Relaxed point defects in Ca5Ge2N6 (C2/c)

Each is one defect in a periodic cell, named by the atoms that it adds and removes. Nearby atoms may have rearranged, and its site needn't be the most stable one. Unless it was free, the lattice is the bulk crystal's, which may come from another functional.

N in place of one Ge atom (Ca30Ge11N37, charge -2, atomic moments summing to 0.6 μB), loosely relaxed in r2SCAN+rVV10:
78
Lattice="10.1242 0 0.119 5.0621 8.9898 0.0595 -2.3422 0 12.7219" pbc="T T T"
Ca 5.732 4.44 0.07
Ca 10.787 7.497 0.17
Ca 10.867 1.546 0.358
N 7.584 0.301 0.869
N 2.572 3.382 0.938
N 7.753 6.307 0.888
Ge 7.697 2.238 1.131
Ge 7.704 8.261 1.124
Ge 12.762 5.371 1.155
N 4.291 5.804 1.669
N 9.316 2.788 1.784
N 9.304 8.821 1.793
N 6.169 8.752 2.021
N 6.221 2.86 2.087
N 11.322 6.051 2.114
Ca 6.101 0.573 2.839
Ca 11.053 3.815 2.81
Ca 6.149 6.46 2.824
Ca 4.337 3.7 3.128
Ca 9.524 6.794 3.36
Ca -0.262 0.688 3.608
Ca 2.731 0.649 3.803
Ca 7.995 3.389 3.822
Ca 13.04 6.607 3.799
N 1.224 2.327 4.354
N 2.438 3.026 4.399
N 7.816 5.693 4.469
N 12.9 8.881 4.597
N 4.683 5.597 4.745
N 10.129 2.868 4.848
N 9.765 8.799 4.849
Ge 6.318 5.115 5.417
Ge 11.398 8.282 5.515
N 6.315 8.816 5.625
N 6.411 3.169 5.666
N 11.441 6.332 5.682
Ca 3.022 4.367 6.335
Ca 8.138 7.403 6.415
Ca 4.709 7.367 6.537
Ca 8.387 1.303 6.636
Ca 4.689 1.469 6.573
Ca 9.931 4.351 6.658
Ge 1.447 0.875 7.137
N 6.476 5.621 7.291
N 11.593 8.727 7.394
N 1.551 2.76 7.509
Ge 6.593 3.684 7.494
Ge 11.6 6.76 7.543
N 3.049 0.217 7.972
N 3.073 6.183 8.105
N -0.085 0.214 8.233
N 8.225 3.192 8.174
N 5.112 3.076 8.456
N 10.108 6.168 8.481
Ca -0.089 2.368 9.226
Ca 4.892 5.341 9.21
Ca 9.923 8.45 9.235
Ca 3.144 2.286 9.373
Ca 3.273 8.253 9.558
Ca 8.372 5.236 9.654
Ca 6.723 8.421 9.881
Ca 1.661 5.456 10.028
Ca 6.77 2.396 10.099
N 6.566 0.156 10.835
N 6.592 6.165 10.789
N 1.592 3.223 10.919
N 3.442 0.268 11.075
N 3.497 6.26 11.155
N 8.561 3.241 11.263
Ge 5.067 0.793 11.755
Ge 0.055 3.796 11.791
Ge 5.138 6.798 11.769
N 5.178 2.751 11.999
N 10.17 5.765 12.019
N 5.193 8.752 11.963
Ca 1.975 1.492 12.636
Ca 6.934 4.518 12.708
Ca 2.024 7.634 12.76

N in place of one Ge atom (Ca30Ge11N37, charge -4, atomic moments summing to 0.7 μB), loosely relaxed in r2SCAN+rVV10:
78
Lattice="10.1242 0 0.119 5.0621 8.9898 0.0595 -2.3422 0 12.7219" pbc="T T T"
Ca 5.865 4.476 0.071
Ca 10.875 7.512 0.198
Ca 10.934 1.572 0.407
N 7.634 0.26 0.83
N 2.578 3.291 0.914
N 7.652 6.323 0.913
Ge 7.804 2.201 1.092
Ge 7.746 8.283 1.148
Ge 12.741 5.228 1.226
N 4.275 5.836 1.65
N 9.395 2.807 1.771
N 9.399 8.739 1.767
N 6.279 2.812 1.945
N 6.293 8.926 2.117
N 11.25 5.833 2.154
Ca 6.072 0.641 2.884
Ca 6.057 6.704 2.893
Ca 4.677 3.898 3.088
Ca 11.114 3.559 3.28
Ca 9.515 6.758 3.35
Ca 7.888 3.572 3.7
Ca 2.769 0.653 3.844
Ca 9.77 0.717 3.832
Ca 12.98 6.575 3.757
N 3.152 2.998 4.213
N 7.71 5.841 4.418
N 12.806 8.795 4.552
N 4.671 5.827 4.76
N 9.47 2.689 4.906
N 9.72 8.723 4.886
N 2.229 2.595 5.088
Ge 6.27 5.256 5.434
Ge 11.35 8.207 5.529
N 6.208 3.299 5.599
N 11.418 6.206 5.645
N 6.244 8.815 5.598
Ca 3.143 4.43 6.25
Ca 8.19 1.468 6.42
Ca 4.401 1.616 6.351
Ca 8.1 7.39 6.406
Ca 4.562 7.488 6.521
Ca 10.088 4.068 6.564
Ge 1.382 0.863 7.13
N 6.462 5.649 7.324
Ge 6.512 3.695 7.448
N 11.652 8.583 7.379
Ge 11.552 6.632 7.519
N 1.482 2.695 7.695
N 3.021 0.198 7.924
N 3.036 6.083 8.086
N 8.124 3.161 8.157
N -0.084 0.135 8.275
N 5.045 3.092 8.419
N 10.074 6.151 8.509
Ca 9.914 8.482 9.129
Ca -0.188 2.29 9.24
Ca 4.877 5.368 9.202
Ca 3.105 2.267 9.352
Ca 3.166 8.231 9.398
Ca 8.293 5.217 9.538
Ca 6.716 8.423 9.88
Ca 1.646 5.397 10.009
Ca 6.739 2.427 10.093
N 6.533 0.147 10.748
N 6.59 6.173 10.823
N 1.598 3.203 10.923
N 3.436 0.26 11.071
N 3.493 6.28 11.119
N 8.557 3.26 11.244
Ge 5.069 0.785 11.713
Ge 0.063 3.781 11.778
Ge 5.127 6.829 11.777
N 5.225 2.726 11.973
N 5.199 8.769 12.007
N 10.184 5.74 12.089
Ca 1.942 7.559 12.64
Ca 2.022 1.541 12.684
Ca 7.118 4.574 12.824

Ca in place of one N atom (Ca31Ge12N35, charge +1), loosely relaxed in r2SCAN+rVV10:
78
Lattice="10.1242 0 0.119 5.0621 8.9898 0.0595 -2.3422 0 12.7219" pbc="T T T"
Ca 5.549 4.285 0.102
Ca 10.658 1.434 0.174
N 2.58 3.213 0.901
N 7.797 0.363 0.975
N 7.839 6.347 1.004
Ge 7.743 8.285 1.123
Ge 7.663 2.326 1.171
Ge 12.734 5.191 1.236
N 9.406 8.889 1.575
N 4.236 5.742 1.741
N 9.29 2.847 1.825
N 11.266 5.922 2.094
N 6.19 2.873 2.165
N 6.417 8.867 2.306
Ca 6.107 6.464 2.665
Ca 6.12 0.542 2.77
Ca 3.124 1.617 2.752
Ca 10.969 3.806 3.027
Ca 9.468 0.798 3.244
Ca 9.495 6.838 3.18
Ca 4.721 4.01 3.577
Ca 7.919 3.58 3.859
Ca 12.956 6.518 3.883
N 2.705 3.462 4.355
N 7.832 5.975 4.546
Ca 7.213 8.417 4.604
N 12.752 8.879 4.55
N 4.851 6.175 4.825
N 9.57 8.831 4.759
N 9.774 2.683 4.914
Ge 1.486 2.19 5.163
Ge 11.233 8.293 5.452
N 6.158 3.495 5.598
Ge 6.369 5.462 5.556
N 11.23 6.356 5.715
Ca 8.236 1.378 6.452
Ca 4.521 1.463 6.513
Ca 3.266 4.391 6.484
Ca 9.977 4.287 6.603
Ca 8.635 7.125 6.807
Ca 4.539 7.448 6.797
Ge 1.445 0.511 7.232
N 1.642 2.567 7.154
N 11.443 8.727 7.321
Ge 6.51 3.745 7.457
N 6.522 5.721 7.459
Ge 11.587 6.781 7.551
N 3.106 0.102 8.051
N 8.146 3.175 8.076
N 3.051 6.197 8.152
N -0.025 0.149 8.441
N 5.014 3.125 8.392
N 10.101 6.148 8.522
Ca -0.139 2.366 9.118
Ca 3.135 2.203 9.345
Ca 10.029 8.454 9.332
Ca 4.863 5.307 9.352
Ca 8.315 5.181 9.638
Ca 3.401 8.259 9.878
Ca 6.776 8.294 9.947
Ca 6.704 2.384 10.034
Ca 1.637 5.422 10.038
N 1.512 3.146 10.774
N 6.615 0.177 10.93
N 6.593 6.114 10.907
N 3.515 0.192 11.118
N 8.519 3.172 11.203
N 3.473 6.141 11.267
Ge 0.014 3.698 11.755
Ge 5.099 0.786 11.853
Ge 5.109 6.696 11.881
N 5.125 2.74 12.024
N 5.033 8.674 11.987
N 10.221 5.643 12.086
Ca 1.912 1.396 12.397
Ca 6.981 4.488 12.76
Ca 8.407 7.363 12.833
Ca 11.931 7.43 12.81

Ca in place of one N atom (Ca31Ge12N35, charge +3), loosely relaxed in r2SCAN+rVV10:
78
Lattice="10.1242 0 0.119 5.0621 8.9898 0.0595 -2.3422 0 12.7219" pbc="T T T"
Ca 5.588 4.357 0.109
Ca 10.679 7.31 0.218
N 2.771 3.289 0.829
N 7.703 6.226 0.898
N 7.747 0.3 1.06
Ge 7.728 8.182 1.127
Ge 7.761 2.246 1.151
Ge 12.725 5.242 1.209
N 9.452 2.731 1.713
N 4.21 5.797 1.769
N 9.322 8.73 1.812
N 6.233 8.781 2.016
N 11.21 5.717 2.213
N 6.505 3.015 2.297
Ca 8.468 4.738 2.412
Ca 11.374 3.369 2.734
Ca 6.007 0.627 2.805
Ca 6.036 6.586 2.837
Ca 9.452 0.587 2.998
Ca 4.537 3.76 3.378
Ca 2.818 0.518 3.726
Ca 13.014 6.646 3.804
Ca 9.832 6.823 3.774
N 2.694 2.804 4.447
Ca 7.694 2.751 4.425
N 7.75 0.226 4.554
N 7.984 5.52 4.557
N 4.779 5.924 4.763
N 9.756 8.877 4.963
Ge 1.059 2.257 5.25
Ge 6.354 5.255 5.44
N 1.202 0.279 5.596
N 5.902 3.383 5.645
N 11.434 6.473 5.634
Ge 11.427 8.485 5.61
Ca 3.192 4.42 6.327
Ca 4.466 1.606 6.549
Ca 9.764 4.537 6.602
Ca 4.81 7.39 6.622
Ca 8.318 7.458 6.598
Ca 8.571 1.092 6.84
N 1.313 2.747 7.125
N 6.572 5.677 7.322
Ge 1.487 0.813 7.402
Ge 6.493 3.686 7.443
Ge 11.645 6.778 7.512
N 11.686 8.732 7.498
N 8.189 3.148 7.916
N 3.085 0.269 8.133
N 3.105 6.161 8.065
N -0.013 0.194 8.388
N 10.082 6.177 8.373
N 5.102 3.088 8.503
Ca -0.049 2.489 9.14
Ca 4.883 5.316 9.248
Ca 9.998 8.392 9.336
Ca 8.273 5.25 9.468
Ca 3.349 8.162 9.684
Ca 3.428 2.219 9.814
Ca 6.829 2.223 9.916
Ca 1.655 5.406 9.966
Ca 6.755 8.395 10.063
N 1.594 3.163 10.8
N 6.593 6.104 10.816
N 6.654 0.09 10.959
N 8.618 3.153 11.089
N 3.524 0.142 11.235
N 3.475 6.132 11.173
Ge 0.081 3.745 11.729
Ge 5.109 6.681 11.786
Ge 5.144 0.672 11.896
N 5.155 2.648 12.009
N 5.186 8.634 11.977
N 10.183 5.691 12.069
Ca 7.053 4.326 12.364
Ca 1.846 1.403 12.636
Ca 1.925 7.411 12.691
Ca 8.464 1.3 12.758

Ca in place of one N atom (Ca31Ge12N35, charge +5), loosely relaxed in r2SCAN+rVV10:
78
Lattice="10.1242 0 0.119 5.0621 8.9898 0.0595 -2.3422 0 12.7219" pbc="T T T"
Ca 5.609 4.348 0.087
Ca 10.692 7.339 0.223
N 2.779 3.298 0.822
N 7.653 6.217 0.895
N 7.705 0.286 1.055
Ge 7.706 8.173 1.089
Ge 7.727 2.242 1.174
Ge 12.688 5.251 1.188
N 4.152 5.825 1.778
N 9.298 8.719 1.786
N 9.382 2.666 1.879
N 6.234 8.79 2.002
N 11.131 5.66 2.161
N 6.431 3.005 2.261
Ca 8.49 4.759 2.4
Ca 11.358 3.319 2.646
Ca 5.967 0.626 2.786
Ca 6.017 6.586 2.786
Ca 9.352 0.45 2.895
Ca 4.539 3.824 3.277
Ca 2.828 0.519 3.61
Ca 9.805 6.836 3.738
Ca 12.974 6.571 3.841
N 2.672 2.946 4.349
Ca 7.59 2.746 4.382
N 7.743 0.25 4.58
N 8.04 5.439 4.574
N 4.813 5.957 4.745
N 9.719 8.916 4.915
Ge 6.383 5.265 5.422
Ge 1.496 2.22 5.459
N 1.229 0.382 5.586
N 11.34 6.503 5.623
Ge 11.385 8.483 5.562
N 5.854 3.409 5.668
Ca 3.461 4.449 6.418
Ca 9.787 4.575 6.605
Ca 4.844 7.404 6.606
Ca 8.443 7.423 6.631
Ca 4.646 1.508 6.682
Ca 8.438 1.047 6.894
N 1.373 2.785 7.2
N 6.566 5.709 7.305
Ge 1.464 0.754 7.491
Ge 6.515 3.728 7.451
Ge 11.642 6.798 7.492
N 11.537 8.756 7.468
N 8.208 3.154 7.887
N 3.132 6.232 8.016
N 3.084 0.25 8.138
N -0.043 0.178 8.38
N 10.098 6.158 8.369
N 5.096 3.144 8.5
Ca -0.095 2.468 9.174
Ca 4.915 5.366 9.25
Ca 10.005 8.343 9.408
Ca 8.317 5.249 9.536
Ca 3.427 2.224 9.813
Ca 3.365 8.161 9.753
Ca 1.683 5.363 9.916
Ca 6.785 2.272 9.97
Ca 6.76 8.381 10.111
N 1.583 3.139 10.783
N 6.607 6.1 10.839
N 6.654 0.108 10.97
N 8.61 3.15 11.105
N 3.475 6.108 11.142
N 3.525 0.168 11.23
Ge 0.086 3.74 11.721
Ge 5.098 6.655 11.784
Ge 5.143 0.687 11.906
N 5.146 8.618 11.945
N 5.206 2.663 12.037
N 10.177 5.686 12.037
Ca 7.085 4.36 12.402
Ca 1.836 1.417 12.635
Ca 1.897 7.367 12.642
Ca 8.432 1.265 12.73

Ca in place of one N atom (Ca31Ge12N35, charge -1), loosely relaxed in r2SCAN+rVV10:
78
Lattice="10.1242 0 0.119 5.0621 8.9898 0.0595 -2.3422 0 12.7219" pbc="T T T"
Ca 10.641 1.411 0.151
Ca 5.532 4.275 0.161
N 7.774 0.309 0.937
N 2.57 3.189 0.855
N 7.787 6.35 1.005
Ge 7.725 8.299 1.128
Ge 7.615 2.267 1.187
Ge 12.746 5.156 1.238
N 9.411 8.872 1.543
N 9.253 2.796 1.806
N 4.239 5.722 1.765
N 11.241 5.857 2.069
N 6.134 2.773 2.187
N 6.406 8.9 2.297
Ca 3.282 1.759 2.676
Ca 6.082 6.49 2.724
Ca 6.157 0.415 2.783
Ca 10.962 3.721 2.977
Ca 9.427 6.767 3.119
Ca 9.488 0.786 3.262
Ca 7.914 3.592 3.907
Ca 4.986 3.954 3.913
Ca 12.934 6.256 3.927
N 2.769 3.565 4.311
N 7.708 5.89 4.39
Ca 7.345 8.607 4.618
N 12.868 8.69 4.568
N 9.684 8.734 4.723
N 9.838 2.686 4.881
N 4.674 5.921 5.107
Ge 1.586 2.276 5.181
Ge 11.307 8.196 5.449
N 6.337 2.882 5.607
Ge 6.381 6.278 5.758
N 11.223 6.275 5.785
Ca 8.122 1.469 6.346
Ca 4.598 1.439 6.451
Ca 3.281 4.458 6.522
Ca 9.942 4.231 6.636
Ca 4.155 7.704 6.586
Ca 8.753 7.119 6.748
Ge 1.341 0.521 7.153
N 1.606 2.704 7.194
Ge 6.545 3.673 7.282
N 11.504 8.664 7.318
N 6.769 5.545 7.503
Ge 11.568 6.734 7.61
N 3.058 0.087 7.921
N 8.138 3.068 8.105
N 3.056 6.233 8.193
N 4.992 3.163 8.32
N -0.01 0.077 8.462
N 10.089 6.162 8.592
Ca -0.181 2.296 9.117
Ca 3.062 2.247 9.183
Ca 4.937 5.363 9.223
Ca 10.004 8.486 9.285
Ca 8.254 5.132 9.527
Ca 3.381 8.223 9.843
Ca 6.809 8.241 9.843
Ca 6.668 2.395 9.959
Ca 1.653 5.384 10.048
N 1.47 3.117 10.744
N 6.601 0.181 10.896
N 6.598 6.107 10.92
N 3.511 0.156 11.069
N 8.467 3.173 11.214
N 3.468 6.125 11.273
Ge -0.019 3.693 11.727
Ge 5.084 0.772 11.822
Ge 5.1 6.697 11.87
N 5.075 2.714 12.044
N 5.017 8.675 11.983
N 10.257 5.629 12.098
Ca 1.911 1.358 12.321
Ca 6.913 4.437 12.733
Ca 8.393 7.313 12.781
Ca 11.922 7.405 12.809

Ca in place of one N atom (Ca31Ge12N35, charge -3, atomic moments summing to 0.8 μB), loosely relaxed in r2SCAN+rVV10:
78
Lattice="10.1242 0 0.119 5.0621 8.9898 0.0595 -2.3422 0 12.7219" pbc="T T T"
Ca 10.54 7.386 0.15
Ca 4.283 7.479 0.138
N 2.515 3.199 0.828
N 8.098 6.395 0.834
N 7.718 0.479 0.972
Ge 7.706 2.46 1.12
Ge 12.685 5.154 1.228
N 5.873 8.48 1.637
N 9.343 8.977 1.601
N 4.226 5.582 1.725
N 9.345 2.927 1.79
Ge 7.72 8.013 1.844
N 6.32 3.113 2.179
N 11.319 5.858 2.243
Ca 6.393 5.733 2.322
Ca 6.135 0.619 2.707
Ca 9.428 0.83 2.878
Ca 11.161 3.542 3.094
Ca 3.256 1.084 3.451
Ca 9.623 6.761 3.496
Ca 4.651 3.853 3.626
Ca 13.116 6.585 3.752
Ca 8.01 3.401 3.998
Ca 6.101 8.019 4.241
N 12.998 8.91 4.458
N 2.862 3.033 4.687
N 4.947 6.003 4.738
N 8.055 5.671 4.797
N 9.917 8.886 4.757
N 9.887 2.783 5.014
Ge 11.534 8.369 5.461
N 6.157 3.368 5.616
Ge 6.438 5.324 5.595
Ge 1.397 2.33 5.734
N 11.531 6.416 5.727
Ca 4.571 1.557 6.423
Ca 8.559 1.29 6.52
Ca 3.177 4.528 6.536
Ca 8.693 7.401 6.514
Ca 9.801 4.522 6.611
Ge 1.461 0.157 6.803
Ca 4.558 7.234 6.863
N 11.619 8.787 7.334
N 1.477 3.296 7.424
Ge 6.464 3.62 7.49
N 6.344 5.57 7.499
Ge 11.604 6.853 7.602
N 3.067 0.237 7.894
N -0.053 0.166 8.136
N 8.136 3.157 8.078
N 3.021 6.263 8.314
N 4.996 2.995 8.451
N 10.021 6.343 8.467
Ca -0.107 2.365 9.064
Ca 2.964 2.27 9.199
Ca 9.96 8.627 9.236
Ca 4.788 5.198 9.511
Ca 8.239 5.239 9.524
Ca 6.733 8.303 9.749
Ca 3.399 8.311 9.786
Ca 6.702 2.359 10.064
Ca 1.547 5.559 10.081
N 1.522 3.248 10.796
N 6.552 6.15 10.801
N 6.558 0.165 10.919
N 3.445 0.213 11.095
N 8.52 3.182 11.109
N 3.469 6.162 11.386
N 5.087 8.802 11.473
Ge -0.031 3.742 11.713
Ge 5.033 0.791 11.84
Ge 5.133 6.936 11.846
N 5.121 2.778 11.977
N 10.06 5.669 12.105
Ca 1.619 1.251 12.366
Ca 3.044 4.122 12.622
Ca -1.59 1.315 12.673
Ca 7.073 4.529 12.695

Ca in place of one N atom (Ca31Ge12N35, charge +2, atomic moments summing to 0.6 μB), loosely relaxed in r2SCAN+rVV10:
78
Lattice="10.1242 0 0.119 5.0621 8.9898 0.0595 -2.3422 0 12.7219" pbc="T T T"
Ca 5.54 4.281 0.108
Ca 10.643 1.424 0.156
N 2.6 3.208 0.912
N 7.81 0.359 0.97
N 7.812 6.349 1.013
Ge 7.745 8.282 1.12
Ge 7.657 2.324 1.17
Ge 12.736 5.188 1.234
N 9.424 8.866 1.542
N 9.284 2.845 1.835
N 4.231 5.744 1.752
N 11.262 5.878 2.107
N 6.187 2.864 2.179
N 6.455 8.898 2.345
Ca 3.188 1.606 2.662
Ca 6.094 6.475 2.685
Ca 6.127 0.525 2.76
Ca 11.012 3.737 3.021
Ca 9.441 0.781 3.206
Ca 9.491 6.811 3.157
Ca 4.717 3.972 3.598
Ca 7.925 3.601 3.836
Ca 12.962 6.557 3.852
N 2.752 3.208 4.428
N 7.81 6.011 4.548
N 12.764 8.874 4.546
Ca 7.282 8.444 4.594
N 9.589 8.821 4.743
N 4.803 6.103 4.84
N 9.774 2.685 4.919
Ge 1.399 2.219 5.307
Ge 11.244 8.275 5.439
N 6.206 3.486 5.602
Ge 6.361 5.462 5.557
N 11.25 6.334 5.709
Ca 8.186 1.397 6.452
Ca 4.572 1.492 6.466
Ca 3.26 4.404 6.512
Ca 9.9 4.329 6.649
Ca 8.643 7.135 6.801
Ca 4.512 7.456 6.766
N 1.563 2.661 7.244
Ge 1.457 0.609 7.26
N 11.441 8.727 7.3
Ge 6.512 3.768 7.468
N 6.527 5.745 7.453
Ge 11.588 6.782 7.547
N 3.106 0.141 7.998
N 8.137 3.19 8.103
N 3.055 6.216 8.151
N -0.025 0.154 8.367
N 5 3.147 8.373
N 10.095 6.168 8.519
Ca -0.16 2.369 9.142
Ca 10.044 8.484 9.307
Ca 3.151 2.226 9.366
Ca 4.866 5.323 9.351
Ca 8.336 5.189 9.682
Ca 3.406 8.265 9.872
Ca 6.788 8.27 9.917
Ca 1.637 5.414 10.029
Ca 6.691 2.413 10.05
N 1.509 3.141 10.779
N 6.619 0.185 10.917
N 6.593 6.117 10.918
N 3.524 0.18 11.087
N 8.518 3.171 11.223
N 3.468 6.139 11.26
Ge 5.101 0.779 11.846
Ge 0.019 3.691 11.766
Ge 5.101 6.691 11.883
N 5.108 2.731 12.025
N 5.018 8.671 11.983
N 10.219 5.637 12.085
Ca 1.916 1.372 12.36
Ca 6.986 4.495 12.786
Ca 8.418 7.353 12.817
Ca 11.931 7.416 12.789

Ca in place of one N atom (Ca31Ge12N35, charge +4, atomic moments summing to 0.6 μB), loosely relaxed in r2SCAN+rVV10:
78
Lattice="10.1242 0 0.119 5.0621 8.9898 0.0595 -2.3422 0 12.7219" pbc="T T T"
Ca 5.606 4.355 0.097
Ca 10.693 7.336 0.223
N 2.762 3.292 0.821
N 7.664 6.221 0.895
N 7.714 0.296 1.057
Ge 7.714 8.178 1.112
Ge 7.738 2.25 1.165
Ge 12.698 5.245 1.194
N 9.41 2.692 1.812
N 4.168 5.811 1.779
N 9.31 8.719 1.801
N 6.227 8.782 2.008
N 11.151 5.675 2.175
N 6.462 3.02 2.274
Ca 8.505 4.766 2.399
Ca 11.367 3.33 2.693
Ca 5.976 0.643 2.799
Ca 6.023 6.577 2.809
Ca 9.384 0.503 2.928
Ca 4.538 3.795 3.326
Ca 2.811 0.513 3.68
Ca 9.811 6.839 3.747
Ca 12.986 6.592 3.835
Ca 7.653 2.761 4.394
N 2.699 2.862 4.407
N 7.743 0.242 4.565
N 8.01 5.482 4.56
N 4.794 5.939 4.757
N 9.734 8.902 4.931
Ge 1.249 2.245 5.355
Ge 6.37 5.263 5.428
N 1.213 0.33 5.596
N 11.362 6.499 5.628
Ge 11.402 8.487 5.581
N 5.881 3.396 5.653
Ca 3.362 4.401 6.4
Ca 4.571 1.539 6.621
Ca 9.797 4.555 6.605
Ca 4.84 7.396 6.616
Ca 8.405 7.421 6.624
Ca 8.498 1.065 6.866
N 1.372 2.757 7.182
N 6.572 5.694 7.312
Ge 1.486 0.786 7.445
Ge 6.508 3.711 7.442
Ge 11.646 6.793 7.499
N 11.59 8.754 7.48
N 8.2 3.151 7.902
N 3.123 6.202 8.033
N 3.092 0.248 8.134
N -0.021 0.186 8.382
N 10.098 6.164 8.375
N 5.094 3.126 8.492
Ca -0.072 2.474 9.158
Ca 4.904 5.347 9.25
Ca 10.004 8.362 9.383
Ca 8.298 5.248 9.501
Ca 3.362 8.167 9.723
Ca 3.424 2.222 9.805
Ca 6.802 2.254 9.944
Ca 1.675 5.38 9.936
Ca 6.758 8.389 10.084
N 1.591 3.149 10.793
N 6.603 6.104 10.83
N 6.657 0.104 10.97
N 8.613 3.154 11.094
N 3.523 0.164 11.229
N 3.474 6.125 11.153
Ge 0.084 3.743 11.719
Ge 5.103 6.669 11.785
Ge 5.143 0.687 11.901
N 5.19 2.662 12.024
N 10.181 5.69 12.048
N 5.167 8.626 11.962
Ca 7.079 4.349 12.386
Ca 1.835 1.413 12.637
Ca 8.445 1.283 12.744
Ca 1.899 7.381 12.661

Ca in place of one N atom (Ca31Ge12N35, charge -2, atomic moments summing to 0.4 μB), loosely relaxed in r2SCAN+rVV10:
78
Lattice="10.1242 0 0.119 5.0621 8.9898 0.0595 -2.3422 0 12.7219" pbc="T T T"
Ca 10.667 1.424 0.194
Ca 5.576 4.313 0.202
N 2.591 3.196 0.856
N 7.788 0.308 0.951
N 7.781 6.364 0.983
Ge 7.751 8.32 1.065
Ge 7.639 2.266 1.201
Ge 12.753 5.154 1.251
N 9.434 8.862 1.534
N 9.272 2.818 1.799
N 4.243 5.729 1.779
N 1.352 0.004 2.088
N 11.244 5.86 2.077
N 6.148 2.776 2.178
Ca 3.221 1.722 2.682
Ca 6.042 6.595 2.745
Ca 6.147 0.435 2.797
Ca 10.95 3.734 3.014
Ca 9.405 6.776 3.114
Ca 9.5 0.738 3.306
Ca 7.896 3.601 3.898
Ca 4.97 3.934 3.913
Ca 12.945 6.269 3.946
N 2.751 3.522 4.318
N 7.665 5.896 4.354
Ca 7.26 8.595 4.595
N 12.798 8.671 4.553
N 9.618 8.74 4.73
N 9.8 2.733 4.898
Ge 1.526 2.252 5.192
N 4.632 5.785 5.209
Ge 11.249 8.193 5.439
N 6.35 2.839 5.597
Ge 6.353 6.247 5.745
N 11.185 6.27 5.785
Ca 8.127 1.44 6.329
Ca 4.583 1.439 6.461
Ca 3.205 4.446 6.529
Ca 4.182 7.715 6.489
Ca 9.9 4.245 6.657
Ca 8.706 7.154 6.772
Ge 1.401 0.47 7.162
N 1.575 2.689 7.217
Ge 6.558 3.642 7.266
N 11.458 8.668 7.309
N 6.854 5.502 7.469
Ge 11.554 6.747 7.603
N 3.095 0.111 8.017
N 8.135 3.018 8.117
N 3.041 6.253 8.186
N 4.996 3.186 8.315
N 0.01 0.041 8.436
N 10.086 6.163 8.599
Ca -0.157 2.266 9.098
Ca 4.967 5.413 9.142
Ca 3.08 2.257 9.194
Ca 10.017 8.472 9.316
Ca 8.263 5.114 9.518
Ca 3.394 8.225 9.819
Ca 6.809 8.275 9.902
Ca 6.674 2.406 9.967
Ca 1.666 5.382 10.041
N 1.481 3.115 10.745
N 6.627 0.187 10.91
N 6.609 6.085 10.891
N 3.537 0.157 11.104
N 8.48 3.181 11.22
N 3.473 6.135 11.263
Ge -0.003 3.695 11.727
Ge 5.11 0.777 11.838
Ge 5.116 6.688 11.839
N 5.102 8.671 11.903
N 5.09 2.718 12.055
N 10.276 5.634 12.107
Ca 1.971 1.395 12.35
Ca 6.927 4.44 12.725
Ca 8.42 7.325 12.804
Ca 11.933 7.412 12.812

Ca in place of one N atom (Ca31Ge12N35, charge -4, atomic moments summing to 0.4 μB), loosely relaxed in r2SCAN+rVV10:
78
Lattice="10.1242 0 0.119 5.0621 8.9898 0.0595 -2.3422 0 12.7219" pbc="T T T"
Ca 4.206 7.48 0.132
Ca 10.508 7.392 0.173
N 2.521 3.206 0.791
N 8.128 6.45 0.928
N 7.704 0.463 0.963
Ge 7.692 2.442 1.107
Ge 12.662 5.156 1.21
N 4.298 0.041 1.518
N 5.805 8.385 1.596
N 9.344 2.889 1.747
N 4.189 5.586 1.72
Ge 7.688 8.157 1.895
N 6.309 3.08 2.173
N 11.289 5.883 2.199
Ca 6.287 5.972 2.333
Ca 6.158 0.596 2.716
Ca 9.443 0.813 2.9
Ca 11.137 3.57 3.046
Ca 3.396 1.35 3.324
Ca 9.574 6.791 3.425
Ca 4.75 3.978 3.644
Ca 13.106 6.541 3.788
Ca 8.001 3.425 3.974
Ca 6.249 8.251 4.421
N 2.833 3.321 4.5
N 12.947 8.906 4.464
N 5.056 6.144 4.701
N 8.15 5.661 4.845
N 9.861 8.873 4.755
N 9.871 2.665 4.937
Ge 1.492 2.168 5.463
Ge 11.486 8.35 5.464
N 6.131 3.441 5.606
Ge 6.497 5.419 5.62
N 11.545 6.399 5.748
Ca 4.523 1.534 6.439
Ca 8.594 1.245 6.501
Ca 9.89 4.414 6.532
Ca 3.149 4.487 6.505
Ca 8.708 7.356 6.579
Ca 4.563 7.208 6.88
Ge 1.393 0.115 6.967
N 1.536 3.085 7.283
N 11.572 8.764 7.342
Ge 6.47 3.613 7.469
N 6.38 5.553 7.548
Ge 11.606 6.829 7.614
N 3.059 0.222 7.932
N 8.15 3.118 8.037
N -0.07 0.075 8.291
N 3.014 6.215 8.327
N 5.011 2.97 8.443
N 10.029 6.288 8.481
Ca -0.1 2.339 9.034
Ca 2.962 2.26 9.173
Ca 9.952 8.592 9.254
Ca 4.788 5.176 9.54
Ca 8.213 5.208 9.494
Ca 6.73 8.258 9.819
Ca 3.408 8.269 9.863
Ca 6.707 2.325 10.044
Ca 1.55 5.569 10.113
N 1.508 3.256 10.754
N 6.539 0.144 10.917
N 6.543 6.123 10.861
N 3.437 0.2 11.095
N 8.508 3.168 11.093
N 3.473 6.153 11.43
N 5.098 8.788 11.542
Ge 5.018 0.785 11.835
Ge 10.08 3.743 11.803
Ge 5.132 6.926 11.93
N 5.095 2.768 11.961
N 10.054 5.67 12.086
Ca 1.626 1.27 12.341
Ca -1.586 1.31 12.718
Ca 3.026 4.125 12.683
Ca 7.058 4.537 12.709
